Relaxed surfaces of TaO2 (P21/c)

Miller indices refer to the conventional cell with roughly a = 6.0 Å, b = 4.9 Å, c = 5.7 Å, beta = 121.5°. A slab's termination, or an adsorbate's site, needn't be the most stable one. Unless it was free, the lattice is the bulk crystal's, which may come from another functional.

A (011) slab (24 O and 12 Ta atoms), relaxed in r2SCAN:
36
Lattice="5.9506 0 0 -2.9723 6.858 0 0 0 24.8497" pbc="T T F"
O 0.002 0.025 7.691
O -0.036 6.839 7.69
O 4.407 1.922 8.801
O 1.478 2.136 8.782
O 1.481 4.73 8.766
Ta 1.474 6.722 8.823
Ta 1.472 0.149 8.901
O -1.542 4.955 8.854
Ta -0.2 3.434 8.994
Ta 3.095 3.433 9.186
O 5.908 0.052 10.333
O 0.019 6.829 10.333
O 0.008 3.411 10.86
O 2.987 3.415 11.043
Ta 5.809 0.031 12.423
O 1.538 1.342 12.43
O 4.348 1.548 12.441
Ta 1.331 3.335 12.419
Ta -1.319 3.513 12.431
O 1.615 5.3 12.409
O -1.526 5.505 12.42
Ta 0.154 6.817 12.427
O 2.975 3.433 13.807
O 0.004 3.436 13.99
O -0.008 0.019 14.516
O 0.055 6.796 14.517
Ta 2.867 3.415 15.663
Ta 0.212 3.413 15.855
Ta -1.46 6.699 15.949
Ta 4.489 0.125 16.027
O 1.554 1.893 15.995
O 1.555 4.925 16.049
O 4.481 2.117 16.084
O -1.466 4.712 16.068
O 0.048 0.009 17.159
O 0.01 6.822 17.159

A (010) slab (24 O and 12 Ta atoms), relaxed in r2SCAN:
36
Lattice="5.6867 0 0 -2.5765 5.073 0 0 0 29.254" pbc="T T F"
O 5.292 0.112 7.484
O 1.154 2.902 7.546
Ta 0.668 1.328 8.451
Ta 2.436 3.755 8.899
O 2.493 1.758 9.22
O -1.512 4.688 9.435
O -0.428 2.025 9.806
O 1.174 4.488 10.016
Ta 3.551 1.519 10.926
Ta -0.697 3.713 11.028
O 1.889 0.626 11.889
O 3.338 3.106 12.181
O 4.683 0.598 12.263
O 0.59 3.121 12.392
Ta 0.637 1.178 13.337
Ta 2.224 4.034 13.505
O 2.221 2.067 14.395
O -1.742 4.666 14.546
O -0.454 2.13 14.708
O 0.932 4.604 14.859
Ta 3.512 1.497 15.749
Ta -0.651 3.714 15.917
O 1.878 0.584 16.862
O 3.395 3.135 16.991
O 4.626 0.569 17.073
O 0.601 3.162 17.365
Ta 0.591 1.176 18.226
Ta 2.262 4.055 18.328
O 2.463 1.952 19.238
O -1.716 4.561 19.448
O -0.224 2.151 19.819
O 1.205 4.295 20.034
Ta 3.724 1.218 20.355
Ta -0.62 3.864 20.803
O 2.442 0.366 21.708
O 4.004 2.649 21.77

A (001) slab (24 O and 12 Ta atoms), relaxed in r2SCAN:
36
Lattice="4.8505 0 0 0 5.9506 0 0 0 29.165" pbc="T T F"
O 4.403 3.044 7.484
O 4.281 5.865 7.552
Ta 4.607 1.491 8.534
Ta 0.242 4.447 8.785
O 1.178 0.211 9.205
O 1.087 2.724 9.41
O 3.378 1.492 9.93
O 3.621 4.476 9.906
Ta 2.241 5.766 10.881
Ta 2.338 3.15 10.974
O 1.303 1.481 11.86
O 1.194 4.414 12.078
O 3.662 0.01 12.243
O 3.735 2.977 12.358
Ta 4.8 1.352 13.292
Ta 4.626 4.617 13.455
O 0.813 2.998 14.338
O 0.952 5.9 14.486
O 3.377 1.552 14.679
O 3.238 4.453 14.827
Ta 2.201 2.835 15.71
Ta 2.375 0.149 15.873
O 1.31 4.474 16.807
O 1.236 1.491 16.922
O 3.62 3.038 17.087
O 3.728 0.02 17.305
Ta 4.763 4.301 18.191
Ta 4.666 1.685 18.284
O 0.953 0.009 19.235
O 1.196 2.975 19.259
O 3.512 4.728 19.755
O 3.603 1.29 19.96
Ta 2.667 3.005 20.38
Ta 2.181 0.01 20.631
O 1.856 1.586 21.613
O 1.978 4.408 21.681

A (100) slab (24 O and 12 Ta atoms), relaxed in r2SCAN:
36
Lattice="4.8505 0 0 0 5.6898 0 0 0 29.1509" pbc="T T F"
O 1.343 2.137 7.542
O 1.082 4.982 7.542
Ta 2.222 0.489 8.405
Ta 0.203 3.334 8.405
O 3.761 1.787 8.757
O 3.515 4.632 8.757
O 1.293 0.599 10.17
O 1.132 3.443 10.17
Ta 4.703 1.936 10.667
Ta 2.572 4.78 10.667
O 3.896 0.161 11.569
O 3.38 3.006 11.569
O 0.949 1.884 12.513
O 1.476 4.729 12.513
Ta 0.114 0.111 13.403
Ta 2.312 2.956 13.403
O 3.535 1.438 13.93
O 3.741 4.283 13.93
O 1.11 0.328 15.221
O 1.316 3.173 15.221
Ta 2.539 1.655 15.748
Ta 4.737 4.5 15.748
O 3.901 2.726 16.638
O 3.374 5.571 16.638
O 1.471 1.605 17.582
O 0.954 4.449 17.582
Ta 0.147 2.675 18.484
Ta 2.278 5.52 18.484
O 3.718 1.167 18.981
O 3.557 4.012 18.981
O 1.09 2.824 20.394
O 1.336 5.669 20.394
Ta 4.648 1.276 20.746
Ta 2.628 4.121 20.746
O 3.507 2.474 21.609
O 3.769 5.319 21.609
